Relaxed structures: P63/mmc Na3Sb(10-10) on R-3m MgCN2(01-12)

1 cell of Na3Sb(10-10) on 3 of MgCN2(01-12), with [1-210] along [01-1-1]; the film is strained by +3.2% and −4.4% in the plane and +1.2% along its normal. The learned potential PET-MAD placed the film on the substrate, for up to three pairs of terminations. DFT then relaxed up to 6 Å on each side of the interface, with the rest of the substrate held and the rest of the film rigid, and the same atoms of each slab alone.

The interface (21 C, 21 Mg, 42 N, 30 Na and 10 Sb atoms), relaxed in r2SCAN+rVV10:
124
Lattice="0 5.0642 0 -9.7286 0 0 0 0 56" pbc="T T F"
N -8.109 2.479 7.154
N -4.866 2.479 7.154
N -1.623 2.479 7.154
C -8.107 1.314 7.48
C -4.864 1.314 7.48
C -1.621 1.314 7.48
Mg -6.487 3.781 7.593
Mg -3.244 3.781 7.593
Mg -0.001 3.781 7.593
N -8.108 0.133 7.847
N -4.865 0.133 7.847
N -1.622 0.133 7.847
N -6.487 3.556 9.726
N -3.244 3.556 9.726
N -0.001 3.556 9.726
C -6.487 2.411 10.139
C -3.244 2.411 10.139
C -0.001 2.411 10.139
Mg -8.108 4.945 10.089
Mg -4.866 4.945 10.089
Mg -1.623 4.945 10.089
N -6.486 1.263 10.552
N -3.244 1.263 10.552
N -0.001 1.263 10.552
N -8.107 4.582 12.271
N -4.864 4.582 12.271
N -1.621 4.582 12.271
Mg -6.486 0.911 12.724
Mg -3.243 0.911 12.724
Mg 0 0.911 12.724
C -8.107 3.443 12.724
C -4.864 3.443 12.724
C -1.621 3.443 12.724
N -8.107 2.304 13.177
N -4.864 2.304 13.177
N -1.621 2.304 13.177
N -6.486 0.556 14.88
N -3.243 0.556 14.88
N 0 0.556 14.88
Mg -8.107 1.949 15.333
Mg -4.864 1.949 15.333
Mg -1.621 1.949 15.333
C -6.486 4.481 15.333
C -3.243 4.481 15.333
C 0 4.481 15.333
N -6.486 3.343 15.786
N -3.243 3.343 15.786
N 0 3.343 15.786
N -8.107 1.594 17.49
N -4.864 1.594 17.49
N -1.621 1.594 17.49
C -8.107 0.456 17.943
C -4.864 0.456 17.943
C -1.621 0.456 17.943
Mg -6.486 2.988 17.943
Mg -3.243 2.988 17.943
Mg 0 2.988 17.943
N -8.107 4.381 18.396
N -4.864 4.381 18.396
N -1.621 4.381 18.396
N -9.727 2.627 20.125
N -6.474 2.649 20.118
N -3.246 2.644 20.127
C -6.474 1.5 20.534
C -3.236 1.496 20.546
C -0.003 1.481 20.554
Mg -8.102 4.025 20.561
Mg -4.86 4.029 20.583
Mg -1.616 4.014 20.574
N -3.225 0.349 20.967
N -0.007 0.336 20.981
N -6.475 0.353 20.952
N -8.069 3.742 22.757
N -1.639 3.718 22.825
N -4.856 3.777 22.863
Mg -9.709 0.018 23.125
Mg -6.482 0.115 23.086
Mg -3.234 0.119 23.087
C -8.087 2.569 23.138
C -1.61 2.549 23.224
C -4.856 2.588 23.208
N -8.121 1.414 23.514
N -4.855 1.418 23.522
N -1.569 1.396 23.613
Na -9.491 1.879 25.546
Na -5.876 4.316 27.061
Sb -9.084 4.379 27.068
Na -2.511 4.326 27.166
Na -7.473 1.8 28.426
Sb -4.213 1.786 28.351
Na -0.963 1.792 28.675
Na -9.024 4.319 30.113
Na -4.262 4.315 30.057
Sb -9.131 1.786 31.702
Na -5.88 1.787 31.656
Na -2.655 1.787 31.654
Na -7.518 4.317 33.204
Sb -4.266 4.319 33.158
Na -1.016 4.321 33.205
Na -4.267 1.788 34.747
Na -9.131 1.786 34.756
Sb -9.131 4.318 36.346
Na -5.88 4.319 36.3
Na -2.655 4.319 36.298
Na -7.518 1.785 37.848
Sb -4.266 1.787 37.802
Na -1.016 1.789 37.849
Na -9.131 4.318 39.4
Na -4.267 4.32 39.391
Na -5.88 1.787 40.944
Na -2.655 1.787 40.942
Sb -9.131 1.786 40.99
Sb -4.266 4.319 42.446
Na -7.518 4.317 42.492
Na -1.016 4.321 42.493
Na -4.259 1.787 43.992
Na -9.127 1.784 44.088
Na -5.882 4.319 45.541
Na -2.662 4.32 45.53
Sb -9.134 4.319 45.8
Na -7.46 1.788 47.033
Sb -4.269 1.795 47.015
Na -1.079 1.788 47.035
Na -4.246 4.328 48.597

The strained slab of P63/mmc Na3Sb(10-10) alone (30 Na and 10 Sb atoms), relaxed in r2SCAN+rVV10:
40
Lattice="0 5.0642 0 -9.7286 0 0 0 0 38.4" pbc="T T F"
Na -9.015 1.637 7.678
Na -5.847 4.163 9.237
Na -2.486 4.167 9.248
Sb -9.029 4.169 9.259
Sb -4.164 1.632 10.475
Na -7.422 1.63 10.741
Na -0.907 1.629 10.731
Na -4.165 4.159 12.177
Na -9.023 4.161 12.281
Sb -9.019 1.628 13.827
Na -5.768 1.629 13.781
Na -2.543 1.629 13.779
Na -7.406 4.16 15.329
Sb -4.154 4.161 15.283
Na -0.904 4.163 15.33
Na -9.019 1.628 16.881
Na -4.155 1.631 16.872
Na -5.768 4.161 18.425
Na -2.543 4.161 18.423
Sb -9.019 4.16 18.471
Sb -4.154 1.629 19.927
Na -7.406 1.627 19.973
Na -0.904 1.631 19.974
Na -9.019 4.16 21.525
Na -4.155 4.163 21.516
Sb -9.019 1.628 23.115
Na -5.768 1.629 23.069
Na -2.543 1.629 23.067
Na -7.406 4.16 24.617
Sb -4.154 4.161 24.571
Na -0.904 4.163 24.618
Na -4.147 1.629 26.117
Na -9.015 1.626 26.213
Na -5.769 4.162 27.666
Na -2.549 4.162 27.655
Sb -9.022 4.162 27.925
Sb -4.157 1.638 29.14
Na -7.348 1.63 29.158
Na -0.966 1.63 29.16
Na -4.134 4.17 30.722
